Relaxed structures from a DFT study of the Σ19 (116)[1-10] symmetric tilt grain boundary in rock-salt MgO

They can include metastable forms and reference structures, such as a clean host or a free molecule. Learned potentials proposed many of the starting structures, and made any amorphous part.

One form of the boundary (88 Mg and 88 O atoms), relaxed in r2SCAN:
176
Lattice="2.9725 0 0 0 18.3238 0 0 -2.8984 32.3308" pbc="T T T"
O 0 0 0
Mg 0 9.162 0
Mg 1.486 1.447 0.351
O 1.486 10.616 0.356
O 0 2.887 0.668
Mg 0 12.058 0.673
Mg 1.486 4.33 1.034
O 1.486 13.502 1.038
O 0 5.785 1.351
Mg 0 14.956 1.356
Mg 1.486 7.23 1.712
O 1.486 16.397 1.725
O 0 8.683 2.027
Mg 0 17.855 2.04
O 1.486 0.947 2.378
Mg 1.486 10.096 2.374
Mg 0 2.421 2.767
O 0 11.585 2.768
O 1.486 3.847 3.052
Mg 1.486 13.019 3.053
Mg 0 5.291 3.408
O 0 14.463 3.415
O 1.486 6.777 3.733
Mg 1.486 15.948 3.755
Mg 0 8.173 4.128
O 0 17.352 4.144
Mg 1.486 0.498 4.42
O 1.486 9.622 4.406
Mg 0 10.963 4.736
O 0 1.851 4.758
Mg 1.486 3.446 5.241
O 1.486 12.584 5.233
O 0 4.883 5.382
Mg 0 14.084 5.39
Mg 1.486 6.216 5.76
O 1.486 15.406 5.822
O 0 7.627 6.242
Mg 0 16.839 6.213
O 1.486 -0.16 6.756
Mg 0 1.421 6.795
Mg 1.486 8.939 6.751
O 0 10.465 6.766
O 1.486 2.716 7.026
Mg 1.486 11.738 6.986
Mg 1.486 2.575 8.841
O 1.486 11.876 8.801
Mg 0 10.582 9.032
Mg 1.486 -0.223 9.075
O 0 1.303 9.059
O 1.486 9 9.072
Mg 0 7.675 9.613
O 0 16.788 9.583
O 1.486 6.243 10.005
Mg 1.486 15.378 10.065
Mg 0 4.92 10.436
O 0 14.044 10.443
O 1.486 3.422 10.594
Mg 1.486 12.609 10.585
Mg 0 1.798 11.09
O 0 11.008 11.069
O 1.486 0.46 11.418
Mg 1.486 9.658 11.406
Mg 0 -0.99 11.699
O 0 8.187 11.684
Mg 1.486 6.783 12.07
O 1.486 15.938 12.092
O 0 5.3 12.412
Mg 0 14.453 12.418
Mg 1.486 3.852 12.771
O 1.486 13.005 12.771
O 0 2.423 13.057
Mg 0 11.583 13.058
O 1.486 10.102 13.45
Mg 1.486 0.93 13.454
O 0 -0.477 13.794
Mg 0 8.691 13.782
O 1.486 7.232 14.104
Mg 1.486 16.392 14.115
Mg 0 5.788 14.466
O 0 14.943 14.471
O 1.486 4.34 14.788
Mg 1.486 13.493 14.791
Mg 0 2.889 15.152
O 0 12.042 15.153
O 1.486 1.457 15.472
Mg 1.486 10.612 15.473
Mg 0 -0.007 15.832
O 0 9.153 15.834
O 1.486 -1.449 16.165
Mg 1.486 7.713 16.165
O 0 6.272 16.497
Mg 0 15.432 16.499
Mg 1.486 4.813 16.858
O 1.486 13.969 16.859
O 0 3.383 17.178
Mg 0 12.537 17.179
Mg 1.486 1.932 17.54
O 1.486 11.085 17.543
O 0 0.483 17.859
Mg 0 9.637 17.865
Mg 1.486 -0.967 18.216
O 1.486 8.194 18.227
Mg 0 6.734 18.548
O 0 15.902 18.537
O 1.486 5.323 18.881
Mg 1.486 14.495 18.877
Mg 0 3.843 19.272
O 0 13.002 19.273
O 1.486 2.42 19.56
Mg 1.486 11.573 19.56
Mg 0 0.972 19.913
O 0 10.126 19.919
O 1.486 -0.512 20.239
Mg 1.486 8.643 20.261
O 0 7.239 20.647
Mg 0 16.415 20.632
Mg 1.486 5.767 20.925
O 1.486 14.966 20.913
Mg 0 13.627 21.241
O 0 4.417 21.262
Mg 1.486 2.817 21.746
O 1.486 12.003 21.737
O 0 1.381 21.888
Mg 0 10.506 21.895
Mg 1.486 0.047 22.266
O 1.486 9.183 22.326
O 0 -1.363 22.748
Mg 0 7.75 22.718
Mg 0 4.844 23.299
O 1.486 6.426 23.259
O 0 14.122 23.271
Mg 1.486 15.649 23.256
O 1.486 3.55 23.529
Mg 1.486 12.85 23.49
Mg 1.486 3.688 25.345
O 1.486 12.709 25.305
Mg 0 14.004 25.536
O 0 4.96 25.564
Mg 1.486 6.486 25.58
O 1.486 15.585 25.575
Mg 0 -1.414 26.118
O 0 7.798 26.089
O 1.486 0.02 26.509
Mg 1.486 9.209 26.57
Mg 0 1.341 26.941
O 0 10.542 26.949
O 1.486 2.842 27.098
Mg 1.486 11.979 27.09
Mg 0 4.462 27.595
O 0 13.575 27.573
O 1.486 5.804 27.925
Mg 1.486 14.928 27.911
O 0 -1.926 28.187
Mg 0 7.252 28.203
Mg 1.486 -0.522 28.576
O 1.486 8.648 28.598
O 0 0.963 28.916
Mg 0 10.135 28.923
Mg 1.486 2.407 29.278
O 1.486 11.579 29.279
O 0 3.841 29.563
Mg 0 13.005 29.564
Mg 1.486 5.329 29.957
O 1.486 14.479 29.952
Mg 0 -2.429 30.291
O 0 6.742 30.304
O 1.486 -0.971 30.606
Mg 1.486 8.196 30.619
Mg 0 0.469 30.975
O 0 9.641 30.98
O 1.486 1.923 31.293
Mg 1.486 11.095 31.297
Mg 0 3.368 31.658
O 0 12.538 31.663
O 1.486 4.809 31.975
Mg 1.486 13.978 31.98

One form of the boundary (88 Mg and 88 O atoms), relaxed in r2SCAN:
176
Lattice="2.9725 0 0 0 18.3238 0 0.2747 2.8367 32.1718" pbc="T T T"
Mg 1.486 0 0
O 1.486 9.162 0
O 0.008 1.441 0.315
Mg 2.97 10.61 0.361
Mg 1.5 2.902 0.665
O 1.476 12.076 0.738
O 0.016 4.326 0.975
Mg 2.955 13.501 1.055
Mg 1.502 5.776 1.336
O 1.463 14.95 1.414
O 0.015 7.222 1.656
Mg 2.951 16.397 1.717
Mg 1.501 8.674 2.03
O 1.473 17.845 2.065
Mg 2.973 0.983 2.368
O 2.985 10.136 2.383
O 1.496 2.391 2.69
Mg 1.492 11.548 2.768
Mg 2.992 3.872 3.071
O 2.948 13.04 3.188
O 1.509 5.283 3.351
Mg 1.442 14.457 3.44
Mg 2.998 6.73 3.707
O 2.923 15.917 3.777
O 1.516 8.204 4.028
Mg 1.456 17.41 4.097
Mg 3.007 9.591 4.436
O 2.963 0.488 4.469
Mg 1.502 1.957 4.732
O 1.521 11.05 4.78
O 2.997 3.3 5.065
Mg 2.985 12.398 5.222
Mg 1.52 4.897 5.535
O 3.007 6.309 5.673
O 1.343 14.074 5.742
Mg 2.871 15.57 5.74
Mg 1.526 7.646 6.063
O 1.431 16.898 6.168
O 0.057 9.025 6.511
Mg 2.971 18.319 6.544
Mg 1.58 10.421 6.896
O 1.515 1.317 7.077
Mg 3.023 2.896 7.097
O 0.13 11.746 7.168
O 1.535 4.184 7.329
Mg 0.658 13.575 7.609
O 2.06 13.521 8.852
Mg 1.574 4.027 9.14
Mg 3.015 11.788 9.238
Mg 1.586 1.234 9.338
O 0.086 2.758 9.352
O 1.569 10.419 9.527
O 0.124 18.237 9.835
Mg 0.102 9.048 9.949
O 1.596 7.643 10.312
Mg 1.659 16.828 10.306
Mg 0.11 6.325 10.749
Mg 1.706 14.031 10.747
O 0.205 15.481 10.658
O 1.594 4.844 10.904
O 0.166 12.445 11.229
Mg 0.111 3.229 11.378
Mg 1.617 11.057 11.638
O 1.604 1.888 11.695
O 0.118 9.589 11.991
Mg 0.137 18.766 11.955
O 1.642 17.362 12.333
Mg 1.603 8.194 12.383
Mg 0.172 15.869 12.641
O 0.116 6.714 12.716
O 1.657 14.426 12.987
Mg 1.602 5.272 13.074
O 0.119 3.842 13.347
Mg 0.161 13.006 13.269
Mg 1.614 2.355 13.727
O 1.629 11.534 13.674
Mg 0.132 10.11 14.049
O 0.137 19.264 14.058
O 1.61 8.65 14.397
Mg 1.635 17.81 14.356
O 0.157 16.363 14.705
Mg 3.092 7.211 14.769
Mg 1.645 14.909 15.014
O 1.605 5.758 15.084
Mg 3.094 4.314 15.441
O 0.155 13.468 15.381
O 1.615 2.873 15.746
Mg 1.633 12.031 15.712
Mg 0.137 1.418 16.086
O 0.137 10.58 16.086
O 1.633 18.287 16.426
Mg 1.614 9.13 16.459
Mg 0.153 16.846 16.73
O 3.093 7.693 16.791
O 1.642 15.402 17.088
Mg 1.602 6.251 17.157
Mg 0.155 13.949 17.402
O 3.091 4.797 17.467
Mg 1.612 3.351 17.816
O 1.637 12.51 17.775
O 3.11 1.896 18.114
Mg 3.115 11.051 18.123
Mg 1.633 18.805 18.445
O 1.618 9.626 18.498
O 3.128 17.318 18.824
Mg 3.086 8.155 18.903
Mg 1.645 15.888 19.098
O 1.59 6.734 19.184
Mg 3.076 5.291 19.531
O 3.132 14.446 19.456
O 1.605 3.798 19.839
Mg 1.644 12.967 19.789
Mg 3.11 2.395 20.217
O 3.129 11.571 20.181
Mg 1.63 10.104 20.534
O 1.643 19.272 20.477
Mg 3.136 17.931 20.794
O 3.081 8.716 20.943
O 1.653 16.316 21.268
Mg 1.542 7.13 21.425
Mg 3.137 14.835 21.423
O 3.042 5.68 21.514
Mg 1.588 4.332 21.865
O 1.651 13.518 21.86
Mg 3.145 12.113 22.223
O 3.124 2.924 22.336
O 1.679 10.742 22.645
O 3.161 18.403 22.82
Mg 1.661 19.926 22.834
Mg 0.232 9.373 22.934
Mg 1.673 17.133 23.032
O 1.187 7.64 23.32
Mg 2.589 7.585 24.563
O 1.712 16.976 24.843
O 3.117 9.414 25.004
Mg 0.224 18.265 25.075
O 1.732 19.843 25.095
Mg 1.667 10.74 25.276
Mg 0.276 2.842 25.628
O 3.19 12.135 25.66
O 1.816 4.262 26.004
Mg 1.721 13.515 26.109
Mg 0.376 5.59 26.432
O 1.904 7.087 26.429
O 0.24 14.852 26.499
Mg 1.728 16.264 26.636
Mg 0.262 8.763 26.95
O 0.25 17.861 27.107
O 1.727 10.111 27.392
Mg 1.745 19.204 27.44
Mg 0.24 11.569 27.736
O 0.284 20.673 27.703
Mg 1.791 3.75 28.074
O 1.731 12.956 28.143
O 0.324 5.244 28.395
Mg 0.249 14.43 28.464
Mg 1.805 6.703 28.732
O 1.738 15.877 28.821
O 0.299 8.12 28.983
Mg 0.256 17.289 29.101
Mg 1.755 9.612 29.404
O 1.752 18.769 29.482
O 0.262 11.025 29.789
Mg 0.275 20.177 29.804
O 1.774 3.316 30.107
Mg 1.746 12.487 30.142
Mg 0.297 4.763 30.454
O 3.232 13.939 30.515
O 1.784 6.21 30.758
Mg 1.745 15.384 30.836
Mg 0.292 7.66 31.117
O 3.231 16.835 31.197
O 1.771 9.084 31.434
Mg 1.747 18.259 31.507
Mg 0.278 10.55 31.811
O 3.239 19.72 31.856

One form of the boundary (84 Mg and 84 O atoms), relaxed in r2SCAN:
168
Lattice="2.9725 0 0 0 18.3238 0 0 2.8709 31.5504" pbc="T T T"
Mg 1.486 0 0
O 1.486 9.162 0
O 0 1.443 0.306
Mg 0 10.611 0.345
Mg 1.486 2.882 0.652
O 1.486 12.05 0.72
O 0 4.337 0.965
Mg 0 13.511 1.048
Mg 1.486 5.775 1.334
O 1.486 14.932 1.413
O 0 7.256 1.675
Mg 0 16.399 1.731
Mg 1.486 8.692 2.073
O 1.486 17.829 2.057
Mg 0 0.953 2.369
O 0 10.17 2.467
O 1.486 2.376 2.658
Mg 1.486 11.585 2.739
Mg 0 3.838 3.029
O 0 12.986 3.143
O 1.486 5.297 3.32
Mg 1.486 14.481 3.454
Mg 0 6.74 3.69
O 0 15.898 3.778
O 1.486 8.253 4.075
Mg 1.486 17.354 4.127
O 0 0.444 4.448
Mg 0 9.623 4.552
Mg 1.486 1.899 4.719
O 0 3.282 4.976
O 1.486 11.115 5.159
Mg 0 12.614 5.179
Mg 1.486 4.852 5.416
O 1.486 13.995 5.519
O 0 6.289 5.623
Mg 0 15.442 5.828
Mg 1.486 7.548 6.064
O 1.486 16.826 6.198
Mg 0 18.255 6.547
O 0 8.97 6.559
O 1.486 1.314 6.945
Mg 0 2.884 6.987
Mg 1.486 10.151 7.111
O 1.486 4.179 7.182
Mg 1.486 4.026 8.973
O 1.486 10.275 9.013
Mg 1.486 1.243 9.15
O 0 2.754 9.148
O 0 18.202 9.528
Mg 0 9.055 9.56
O 1.486 7.597 9.97
Mg 1.486 16.788 9.97
O 0 15.398 10.271
Mg 0 6.343 10.464
O 1.486 4.834 10.694
Mg 1.486 13.97 10.663
O 0 12.578 10.931
Mg 1.486 11.131 10.954
Mg 0 3.234 11.15
O 1.486 1.859 11.407
O 0 9.645 11.563
Mg 0 18.743 11.675
Mg 1.486 8.267 12.014
O 1.486 17.327 12.003
O 0 6.748 12.407
Mg 0 15.864 12.356
O 1.486 14.454 12.696
Mg 1.486 5.315 12.777
Mg 0 12.953 12.992
O 0 3.841 13.073
Mg 1.486 2.361 13.445
O 1.486 11.57 13.373
Mg 0 10.17 13.653
O 0 19.256 13.747
O 1.486 8.693 14.035
Mg 1.486 17.803 14.065
Mg 0 7.271 14.426
O 0 16.375 14.399
Mg 1.486 14.895 14.733
O 1.486 5.782 14.769
Mg 0 4.349 15.126
O 0 13.48 15.097
O 1.486 2.885 15.441
Mg 1.486 12.015 15.43
Mg 0 1.435 15.775
O 0 10.597 15.775
Mg 1.486 9.18 16.121
O 1.486 18.31 16.11
Mg 0 16.846 16.424
O 0 7.715 16.453
Mg 1.486 6.3 16.817
O 1.486 15.413 16.781
Mg 0 13.924 17.125
O 0 4.82 17.151
Mg 1.486 3.392 17.486
O 1.486 12.502 17.515
O 0 1.939 17.803
Mg 0 11.025 17.898
Mg 1.486 18.833 18.106
O 1.486 9.624 18.178
O 0 17.354 18.478
Mg 0 8.242 18.558
Mg 1.486 15.88 18.773
O 1.486 6.74 18.855
O 0 14.447 19.143
Mg 0 5.331 19.194
O 1.486 3.868 19.548
Mg 1.486 12.928 19.536
Mg 0 2.452 19.876
O 0 11.55 19.987
O 1.486 19.336 20.144
Mg 0 17.961 20.401
O 0 8.617 20.619
Mg 1.486 10.064 20.597
Mg 1.486 7.225 20.888
O 1.486 16.361 20.856
Mg 0 14.852 21.086
O 0 5.797 21.279
Mg 1.486 4.407 21.581
O 1.486 13.598 21.581
O 0 2.992 22.022
Mg 0 12.139 21.99
O 0 18.441 22.403
Mg 1.486 19.951 22.401
O 1.486 10.92 22.537
Mg 1.486 17.169 22.578
Mg 1.486 11.044 24.439
O 1.486 17.015 24.368
Mg 0 18.311 24.563
O 1.486 19.881 24.605
Mg 0 2.94 25.003
O 0 12.225 24.991
O 1.486 4.369 25.352
Mg 1.486 13.646 25.486
Mg 0 5.753 25.722
O 0 14.906 25.927
O 1.486 7.199 26.032
Mg 1.486 16.343 26.135
Mg 0 8.581 26.371
O 1.486 10.079 26.391
O 0 17.913 26.574
Mg 1.486 19.296 26.832
Mg 0 11.572 26.999
O 0 20.751 27.102
Mg 1.486 3.841 27.424
O 1.486 12.942 27.475
O 0 5.297 27.772
Mg 0 14.454 27.86
Mg 1.486 6.714 28.096
O 1.486 15.898 28.23
O 0 8.209 28.407
Mg 0 17.356 28.522
Mg 1.486 9.609 28.812
O 1.486 18.819 28.892
O 0 11.025 29.083
Mg 0 20.242 29.181
O 1.486 3.366 29.493
Mg 1.486 12.502 29.477
Mg 0 4.795 29.819
O 0 13.939 29.875
O 1.486 6.263 30.137
Mg 1.486 15.42 30.216
Mg 0 7.683 30.502
O 0 16.857 30.585
O 1.486 9.145 30.83
Mg 1.486 18.313 30.898
Mg 0 10.584 31.205
O 0 19.752 31.244
